Relaxed structures: GaAs0.3125Sb0.6875/In0.25Al0.75As on In0.25Al0.75As(001)

Each layer is strained to the substrate's lattice, and an alloy is one quasirandom cell.

A superlattice of the two layers (Al17As33Ga24In7Sb15), relaxed in r2SCAN:
96
Lattice="8.1614 0 0 0 8.1614 0 0 0 35.7133" pbc="T T T"
Ga 8.124 4.105 0.747
Ga 4.114 4.074 0.842
Ga 4.035 0.004 0.919
Ga 0.034 8.136 0.865
Sb 2.005 4.091 2.334
As 2.012 8.136 2.343
Sb 6.156 4.103 2.425
Sb 6.14 8.146 2.474
Ga 1.953 1.948 3.809
Ga 2.028 6.194 3.894
Ga 6.237 2.068 3.996
Ga 6.125 6.099 4.074
As 0.068 2.045 5.391
Sb 4.04 2.045 5.378
As 0.047 6.118 5.394
As 4.028 6.108 5.387
Ga 0.022 0 6.761
Ga 0.1 4.086 6.835
Ga 4.072 8.064 6.833
Ga 3.972 4.166 6.907
As 2.021 4.1 8.381
Sb 6.132 4.096 8.401
Sb 6.145 8.147 8.371
Sb 2.026 8.152 8.393
Ga 2.035 2.144 9.865
Ga 2.024 6.027 9.883
Ga 6.122 2.016 9.983
Ga 6.138 6.147 10.005
Sb 0.041 2.034 11.546
Sb 4.035 2.025 11.53
Sb 0.046 6.126 11.542
Sb 4.037 6.137 11.53
Ga 0.002 4.096 13.111
Ga 4.079 4.08 13.088
Ga 3.949 0 13.195
Ga 0.129 8.142 13.177
Sb 2.049 4.094 14.685
Sb 6.112 4.104 14.669
As 2.025 8.14 14.743
Sb 6.133 8.145 14.655
Ga 1.982 1.97 16.185
Ga 6.203 2.045 16.212
Ga 6.1 6.124 16.298
Ga 2.06 6.179 16.269
As 0.006 2.121 17.637
As 8.154 6.048 17.641
Sb 4.096 2.02 17.724
As 4.091 6.144 17.741
Al 8.141 4.087 19.119
In 8.114 0.003 19.16
Al 4.101 4.177 19.216
Al 4.126 8.067 19.262
As 2.015 4.102 20.493
As 6.145 4.09 20.64
As 2.112 8.143 20.597
As 6.051 8.154 20.777
In 2.053 2.067 22.126
Al 6.109 2.067 22.124
Al 6.131 6.095 22.116
In 2.025 6.096 22.165
As 8.063 2.045 23.629
As 4.18 2.053 23.646
As 4.199 6.106 23.616
As 8.038 6.115 23.641
Al 4.124 4.095 25.007
Al 8.112 4.086 25.022
Al 4.128 8.145 25.005
Al 8.114 8.155 25.018
As 2.051 4.174 26.32
As 2.044 8.067 26.342
As 6.117 0.003 26.473
As 6.103 4.077 26.452
Al 6.104 2.055 27.849
Al 2.058 6.104 27.837
Al 6.107 6.106 27.844
In 2.064 2.054 27.854
As 8.15 6.019 29.197
As 8.049 2.14 29.294
As 4.099 6.116 29.28
As 4.201 2.043 29.375
Al 4.135 4.098 30.732
Al 8.1 4.103 30.737
Al 4.135 8.143 30.715
In 8.101 8.136 30.73
As 2.039 4.08 32.002
As 2.144 0.003 32.086
As 6.112 4.099 32.255
As 6.008 8.147 32.305
In 2.055 2.063 33.648
In 2.076 6.1 33.638
Al 6.097 2.035 33.68
Al 6.088 6.128 33.698
As 8.075 2.013 35.147
As 8.087 6.15 35.11
As 4.16 2.031 35.195
As 4.159 6.127 35.212
